Relaxed structures: Pmmm KAuO2(011) on F-43m AlSb(110)

4 cells of KAuO2(011) on 3 of AlSb(110), with [100] along [001]; the film is strained by +1.9% and −3.7% in the plane and +1.7% along its normal. The learned potential PET-MAD placed the film on the substrate, for up to three pairs of terminations. DFT then relaxed up to 6 Å on each side of the interface, with the rest of the substrate held and the rest of the film rigid, and the same atoms of each slab alone.

The interface (33 Al, 32 Au, 32 K, 64 O and 33 Sb atoms), relaxed in r2SCAN+rVV10:
194
Lattice="0 6.1652 0 -13.0783 0 0 0 0 60.48" pbc="T T F"
Sb -10.903 1.735 6.659
Sb -6.543 1.735 6.659
Sb -2.184 1.735 6.659
Al -8.726 0.486 7.469
Al -4.366 0.486 7.469
Al -0.007 0.486 7.469
Al -10.896 3.056 8.987
Al -6.537 3.056 8.987
Al -2.177 3.056 8.987
Sb -13.076 4.606 9.125
Sb -8.717 4.606 9.125
Sb -4.357 4.606 9.125
Sb -10.897 1.57 11.239
Sb -6.538 1.57 11.239
Sb -2.178 1.57 11.239
Al -8.72 0.02 11.285
Al -4.36 0.02 11.285
Al -0.001 0.02 11.285
Al -10.899 3.083 13.442
Al -6.539 3.083 13.442
Al -2.18 3.083 13.442
Sb -8.719 4.624 13.442
Sb -4.359 4.624 13.442
Sb 0 4.624 13.442
Al -8.719 0 15.622
Al -4.359 0 15.622
Al 0 0 15.622
Sb -10.899 1.541 15.622
Sb -6.539 1.541 15.622
Sb -2.18 1.541 15.622
Al -10.899 3.083 17.801
Al -6.539 3.083 17.801
Al -2.18 3.083 17.801
Sb -8.719 4.624 17.801
Sb -4.359 4.624 17.801
Sb 0 4.624 17.801
Al -8.719 0 19.981
Al -4.359 0 19.981
Al 0 0 19.981
Sb -10.899 1.541 19.981
Sb -6.539 1.541 19.981
Sb -2.18 1.541 19.981
Al -10.899 3.083 22.161
Al -6.539 3.083 22.161
Al -2.18 3.083 22.161
Sb -8.719 4.624 22.161
Sb -4.359 4.624 22.161
Sb 0 4.624 22.161
Al -8.768 0.022 24.336
Al -4.353 0.069 24.258
Sb -2.106 1.508 24.3
Sb -10.954 1.552 24.336
Sb -6.57 1.551 24.372
Al -13.054 6.077 24.418
Sb -4.275 4.447 26.239
Al -2.036 3.056 26.456
Al -6.603 3.21 26.505
Sb -8.836 4.596 26.473
Al -10.993 3.035 26.557
Sb -13.072 4.747 26.781
Al -4.105 0.325 27.76
Sb -6.505 1.231 28.293
Al -8.834 6.112 28.638
Sb -10.799 1.732 28.821
Sb -2.35 1.87 28.801
Al -0.065 0.455 28.931
O -6.082 1.331 30.235
O -8.445 5.5 30.241
O -0.109 0.176 30.754
O -13.036 3.337 31.12
Au -7.796 3.924 31.343
Au -7.724 0.9 31.442
K -10.898 5.159 31.626
Au -1.094 1.781 31.713
Au -1.141 4.839 31.69
K -4.761 5.454 31.755
K -4.475 2.316 31.94
K -10.89 2.143 32.111
O -2.28 0.249 32.312
O -7.196 2.463 32.522
O -2.069 3.31 32.588
O -9.107 0.466 32.715
O -4.777 0.705 34.121
O -4.773 3.813 34.123
O -11.376 0.621 34.166
O -11.311 3.715 34.192
K -9.019 2.145 34.8
K -2.586 5.238 34.83
Au -12.411 2.169 34.922
K -2.596 2.153 34.945
Au -5.817 2.256 34.916
Au -12.416 5.249 34.91
K -9.123 5.277 34.886
Au -5.831 5.338 34.91
O -0.434 0.626 35.618
O -6.874 0.711 35.682
O -0.407 3.711 35.657
O -6.89 3.795 35.662
O -9.598 0.643 37.184
O -3.059 0.643 37.184
O -9.598 3.725 37.184
O -3.059 3.725 37.184
Au -10.667 2.18 37.937
K -7.398 2.183 37.937
Au -4.128 2.18 37.937
K -0.859 2.183 37.937
Au -10.667 5.262 37.937
K -7.398 5.265 37.937
Au -4.128 5.262 37.937
K -0.859 5.265 37.937
O -11.735 0.634 38.692
O -5.196 0.634 38.692
O -11.735 3.717 38.692
O -5.196 3.717 38.692
O -7.841 0.643 40.244
O -1.302 0.643 40.244
O -7.841 3.725 40.244
O -1.302 3.725 40.244
K -12.18 2.183 40.998
Au -8.91 2.18 40.997
K -5.641 2.183 40.998
Au -2.371 2.18 40.997
K -12.18 5.265 40.998
Au -8.91 5.262 40.997
K -5.641 5.265 40.998
Au -2.371 5.262 40.997
O -9.978 0.634 41.752
O -3.439 0.634 41.752
O -9.978 3.717 41.752
O -3.439 3.717 41.752
O -12.623 0.643 43.305
O -6.084 0.643 43.305
O -12.623 3.725 43.305
O -6.084 3.725 43.305
K -10.423 2.183 44.058
Au -7.153 2.18 44.058
K -3.884 2.183 44.058
Au -0.614 2.18 44.058
K -10.423 5.265 44.058
Au -7.153 5.262 44.058
K -3.884 5.265 44.058
Au -0.614 5.262 44.058
O -8.221 0.634 44.813
O -1.682 0.634 44.813
O -8.221 3.717 44.813
O -1.682 3.717 44.813
O -10.866 0.643 46.365
O -4.326 0.643 46.365
O -10.866 3.725 46.365
O -4.326 3.725 46.365
Au -11.935 2.18 47.118
K -8.666 2.183 47.119
Au -5.396 2.18 47.118
K -2.127 2.183 47.119
Au -11.935 5.262 47.118
K -8.666 5.265 47.119
Au -5.396 5.262 47.118
K -2.127 5.265 47.119
O -13.003 0.634 47.873
O -6.464 0.634 47.873
O -13.003 3.717 47.873
O -6.464 3.717 47.873
O -9.105 0.636 49.427
O -2.566 0.636 49.427
O -9.105 3.719 49.427
O -2.566 3.719 49.427
Au -10.209 2.179 50.119
Au -3.67 2.179 50.119
Au -10.209 5.261 50.119
Au -3.67 5.261 50.119
K -6.939 2.177 50.192
K -0.399 2.177 50.192
K -6.939 5.26 50.192
K -0.399 5.26 50.192
O -11.301 0.637 50.83
O -4.762 0.637 50.83
O -11.301 3.72 50.83
O -4.762 3.72 50.83
O -7.22 0.632 52.691
O -0.681 0.632 52.691
O -7.22 3.715 52.691
O -0.681 3.715 52.691
K -11.605 2.174 53.152
K -5.066 2.174 53.152
K -11.605 5.257 53.152
K -5.066 5.257 53.152
Au -8.401 2.174 53.266
Au -1.861 2.174 53.266
Au -8.401 5.256 53.266
Au -1.861 5.256 53.266
O -9.571 0.632 53.811
O -3.032 0.632 53.811
O -9.571 3.714 53.811
O -3.032 3.714 53.811

The strained slab of Pmmm KAuO2(011) alone (32 Au, 32 K and 64 O atoms), relaxed in r2SCAN+rVV10:
128
Lattice="0 6.1652 0 -13.0783 0 0 0 0 35.84" pbc="T T F"
O -13.014 0.644 6.672
O -6.474 0.644 6.672
O -13.014 3.726 6.672
O -6.474 3.726 6.672
Au -7.634 2.185 7.227
Au -1.095 2.185 7.228
Au -7.634 5.268 7.227
Au -1.095 5.268 7.228
K -10.966 2.185 7.28
K -4.426 2.185 7.282
K -10.966 5.268 7.279
K -4.426 5.268 7.278
O -8.816 0.644 7.797
O -2.276 0.644 7.798
O -8.816 3.726 7.798
O -2.276 3.727 7.798
O -11.303 0.647 9.605
O -4.764 0.646 9.605
O -11.303 3.73 9.605
O -4.764 3.729 9.605
Au -12.396 2.188 10.315
K -9.125 2.189 10.256
Au -5.857 2.188 10.315
K -2.585 2.188 10.257
Au -12.396 5.271 10.315
K -9.124 5.271 10.256
Au -5.857 5.27 10.315
K -2.586 5.271 10.255
O -6.952 0.646 11.022
O -0.413 0.647 11.022
O -6.953 3.729 11.022
O -0.413 3.73 11.022
O -9.585 0.649 12.584
O -3.045 0.649 12.584
O -9.585 3.731 12.584
O -3.045 3.731 12.584
Au -10.654 2.186 13.337
K -7.385 2.189 13.338
Au -4.115 2.186 13.337
K -0.846 2.189 13.338
Au -10.654 5.268 13.337
K -7.385 5.271 13.338
Au -4.115 5.268 13.337
K -0.846 5.271 13.338
O -11.722 0.64 14.092
O -5.183 0.64 14.092
O -11.722 3.723 14.092
O -5.183 3.723 14.092
O -7.827 0.649 15.644
O -1.288 0.649 15.644
O -7.827 3.731 15.644
O -1.288 3.731 15.644
K -12.167 2.189 16.398
Au -8.897 2.186 16.397
K -5.628 2.189 16.398
Au -2.357 2.186 16.397
K -12.167 5.271 16.398
Au -8.897 5.268 16.397
K -5.628 5.271 16.398
Au -2.357 5.268 16.397
O -9.965 0.64 17.152
O -3.426 0.64 17.152
O -9.965 3.723 17.152
O -3.426 3.723 17.152
O -12.609 0.649 18.705
O -6.07 0.649 18.705
O -12.609 3.731 18.705
O -6.07 3.731 18.705
K -10.41 2.189 19.458
Au -7.139 2.186 19.458
K -3.871 2.189 19.458
Au -0.6 2.186 19.458
K -10.41 5.271 19.458
Au -7.139 5.268 19.458
K -3.871 5.271 19.458
Au -0.6 5.268 19.458
O -8.208 0.64 20.213
O -1.668 0.64 20.213
O -8.208 3.723 20.213
O -1.668 3.723 20.213
O -10.852 0.649 21.765
O -4.313 0.649 21.765
O -10.852 3.731 21.765
O -4.313 3.731 21.765
Au -11.921 2.186 22.518
K -8.653 2.189 22.519
Au -5.382 2.186 22.518
K -2.114 2.189 22.519
Au -11.921 5.268 22.518
K -8.653 5.271 22.519
Au -5.382 5.268 22.518
K -2.114 5.271 22.519
O -12.99 0.64 23.273
O -6.45 0.64 23.273
O -12.99 3.723 23.273
O -6.45 3.723 23.273
O -9.092 0.642 24.827
O -2.553 0.642 24.827
O -9.092 3.725 24.827
O -2.553 3.725 24.827
Au -10.196 2.184 25.519
Au -3.657 2.184 25.519
Au -10.196 5.267 25.519
Au -3.657 5.267 25.519
K -6.925 2.183 25.592
K -0.386 2.183 25.592
K -6.925 5.266 25.592
K -0.386 5.266 25.592
O -11.288 0.643 26.23
O -4.748 0.643 26.23
O -11.288 3.726 26.23
O -4.748 3.726 26.23
O -7.207 0.638 28.091
O -0.667 0.638 28.091
O -7.207 3.721 28.091
O -0.667 3.721 28.091
K -11.592 2.18 28.552
K -5.053 2.18 28.552
K -11.592 5.263 28.552
K -5.053 5.263 28.552
Au -8.387 2.18 28.666
Au -1.848 2.18 28.666
Au -8.387 5.262 28.666
Au -1.848 5.262 28.666
O -9.558 0.638 29.211
O -3.019 0.638 29.211
O -9.558 3.72 29.211
O -3.019 3.72 29.211
